Relaxed surfaces of TiTe5 (Cmcm)

Miller indices refer to the conventional cell with roughly a = 3.9 Å, b = 15.4 Å, c = 13.7 Å. A slab's termination, or an adsorbate's site, needn't be the most stable one. Unless it was free, the lattice is the bulk crystal's, which may come from another functional.

A (010) slab (10 Te and 2 Ti atoms), relaxed in RPBE:
12
Lattice="3.9035 0 0 0 13.619 0 0 0 19.6943" pbc="T T F"
Te 0 8.844 7.268
Te 0 11.584 7.268
Te 1.952 3.405 8.61
Ti 1.952 10.214 8.898
Te 0 0.941 9.262
Te 0 5.868 9.262
Te 1.952 7.751 10.432
Te 1.952 12.678 10.432
Ti 0 3.405 10.796
Te 0 10.214 11.084
Te 1.952 2.035 12.426
Te 1.952 4.775 12.426

A (010) slab with H added as an adsorbate (1 H, 20 Te and 4 Ti atoms), relaxed in RPBE with the first 12 atoms held:
25
Lattice="7.807 0 0 0 13.619 0 0 0 19.6943" pbc="T T F"
Te 0 8.844 6.018
Te 3.903 8.844 6.018
Te 0 11.584 6.018
Te 3.903 11.584 6.018
Te 1.952 3.405 7.36
Te 5.855 3.405 7.36
Ti 1.952 10.214 7.648
Ti 5.855 10.214 7.648
Te 0 0.941 8.012
Te 3.903 0.941 8.012
Te 0 5.868 8.012
Te 3.903 5.868 8.012
Te 1.95 7.746 9.201
Te 5.857 7.746 9.201
Te 1.951 12.671 9.192
Te 5.856 12.671 9.192
Ti 0 3.374 9.539
Ti 3.903 3.406 9.504
Te 0 10.225 9.837
Te 3.903 10.213 9.837
H 0 2.202 11.007
Te 1.962 4.79 11.183
Te 5.845 4.79 11.183
Te 2.106 2.047 11.277
Te 5.701 2.047 11.277

A (010) slab with H added as an adsorbate (1 H, 20 Te and 4 Ti atoms), relaxed in RPBE with the first 12 atoms held:
25
Lattice="7.807 0 0 0 13.619 0 0 0 19.6943" pbc="T T F"
Te 0 8.844 6.018
Te 3.903 8.844 6.018
Te 0 11.584 6.018
Te 3.903 11.584 6.018
Te 1.952 3.405 7.36
Te 5.855 3.405 7.36
Ti 1.952 10.214 7.648
Ti 5.855 10.214 7.648
Te 0 0.941 8.012
Te 3.903 0.941 8.012
Te 0 5.868 8.012
Te 3.903 5.868 8.012
Te 1.95 7.751 9.228
Te 5.843 7.762 9.208
Te 1.987 12.63 9.223
Te 5.856 12.663 9.212
Ti 3.946 3.422 9.516
Ti 7.726 3.423 9.495
Te 0.002 10.219 9.841
Te 3.909 10.21 9.846
H 0.885 1.726 9.982
Te 1.916 4.758 11.121
Te 5.831 4.813 11.178
Te 2.123 2.011 11.336
Te 5.869 2.069 11.25

A (010) slab with OH added as an adsorbate (1 H, 1 O, 20 Te and 4 Ti atoms), relaxed in RPBE with the first 12 atoms held:
26
Lattice="7.807 0 0 0 13.619 0 0 0 19.6943" pbc="T T F"
Te 0 8.844 6.018
Te 3.903 8.844 6.018
Te 0 11.584 6.018
Te 3.903 11.584 6.018
Te 1.952 3.405 7.36
Te 5.855 3.405 7.36
Ti 1.952 10.214 7.648
Ti 5.855 10.214 7.648
Te 0 0.941 8.012
Te 3.903 0.941 8.012
Te 0 5.868 8.012
Te 3.903 5.868 8.012
Te 1.947 7.755 9.212
Te 5.86 7.755 9.212
Te 1.959 12.66 9.212
Te 5.848 12.66 9.212
Ti 0 3.382 9.484
Ti 3.903 3.4 9.546
Te 0 10.225 9.842
Te 3.903 10.225 9.844
H 0 1.202 10.734
O 0 2.133 11.019
Te 1.987 4.797 11.095
Te 5.82 4.797 11.095
Te 2.518 2.155 11.9
Te 5.289 2.155 11.9

A (010) slab with OH added as an adsorbate (1 H, 1 O, 20 Te and 4 Ti atoms), relaxed in RPBE with the first 12 atoms held:
26
Lattice="7.807 0 0 0 13.619 0 0 0 19.6943" pbc="T T F"
Te 0 8.844 6.018
Te 3.903 8.844 6.018
Te 0 11.584 6.018
Te 3.903 11.584 6.018
Te 1.952 3.405 7.36
Te 5.855 3.405 7.36
Ti 1.952 10.214 7.648
Ti 5.855 10.214 7.648
Te 0 0.941 8.012
Te 3.903 0.941 8.012
Te 0 5.868 8.012
Te 3.903 5.868 8.012
Te 1.949 7.737 9.209
Te 5.858 7.737 9.209
Te 1.95 12.672 9.189
Te 5.856 12.672 9.189
Ti 0 3.415 9.521
Ti 3.903 3.379 9.553
Te 0 10.221 9.841
Te 3.903 10.219 9.841
O 0 2.217 11.062
Te 2.014 4.777 11.104
Te 5.793 4.777 11.104
Te 2.553 1.926 11.706
Te 5.254 1.926 11.706
H 0 2.734 11.887

A (010) slab (20 Te and 4 Ti atoms), relaxed in RPBE with the first 12 atoms held:
24
Lattice="7.807 0 0 0 13.619 0 0 0 19.6943" pbc="T T F"
Te 0 8.844 6.018
Te 3.903 8.844 6.018
Te 0 11.584 6.018
Te 3.903 11.584 6.018
Te 1.952 3.405 7.36
Te 5.855 3.405 7.36
Ti 1.952 10.214 7.648
Ti 5.855 10.214 7.648
Te 0 0.941 8.012
Te 3.903 0.941 8.012
Te 0 5.868 8.012
Te 3.903 5.868 8.012
Te 1.952 7.751 9.181
Te 5.855 7.751 9.181
Te 1.953 12.68 9.188
Te 5.854 12.68 9.188
Ti 0 3.406 9.543
Ti 3.903 3.408 9.541
Te 0 10.217 9.833
Te 3.903 10.213 9.834
Te 1.95 2.033 11.171
Te 5.857 2.033 11.171
Te 1.952 4.773 11.176
Te 5.855 4.773 11.176

A (010) slab with O added as an adsorbate (1 O, 20 Te and 4 Ti atoms), relaxed in RPBE with the first 12 atoms held:
25
Lattice="7.807 0 0 0 13.619 0 0 0 19.6943" pbc="T T F"
Te 0 8.844 6.018
Te 3.903 8.844 6.018
Te 0 11.584 6.018
Te 3.903 11.584 6.018
Te 1.952 3.405 7.36
Te 5.855 3.405 7.36
Ti 1.952 10.214 7.648
Ti 5.855 10.214 7.648
Te 0 0.941 8.012
Te 3.903 0.941 8.012
Te 0 5.868 8.012
Te 3.903 5.868 8.012
Te 1.947 7.741 9.194
Te 5.86 7.741 9.194
Te 1.95 12.686 9.194
Te 5.857 12.686 9.194
Ti 3.903 3.406 9.524
Ti 0 3.319 9.628
Te 0 10.221 9.836
Te 3.903 10.236 9.832
O 0 2.248 10.964
Te 2.031 4.785 11.144
Te 5.776 4.785 11.144
Te 2.493 2.12 11.796
Te 5.314 2.12 11.796

A (010) slab with CO added as an adsorbate (1 C, 1 O, 20 Te and 4 Ti atoms), relaxed in RPBE with the first 12 atoms held:
26
Lattice="7.807 0 0 0 13.619 0 0 0 19.6943" pbc="T T F"
Te 0 8.844 6.018
Te 3.903 8.844 6.018
Te 0 11.584 6.018
Te 3.903 11.584 6.018
Te 1.952 3.405 7.36
Te 5.855 3.405 7.36
Ti 1.952 10.214 7.648
Ti 5.855 10.214 7.648
Te 0 0.941 8.012
Te 3.903 0.941 8.012
Te 0 5.868 8.012
Te 3.903 5.868 8.012
Te 1.95 7.749 9.185
Te 5.856 7.75 9.184
Te 1.95 12.679 9.185
Te 5.856 12.679 9.184
Ti 0 3.405 9.546
Ti 3.903 3.405 9.545
Te 0 10.214 9.834
Te 3.903 10.214 9.833
Te 1.951 2.035 11.178
Te 5.854 2.035 11.177
Te 1.951 4.775 11.178
Te 5.854 4.775 11.177
O 6.611 10.214 14.25
C 5.656 10.214 14.871
